Relaxed crystal structures

In (R-3m), relaxed in r2SCAN:
{"group": "R-3m", "cell": {"a": 3.807, "c": 6.488}, "sites": [["In", "3a", 0, 0, 0]]}
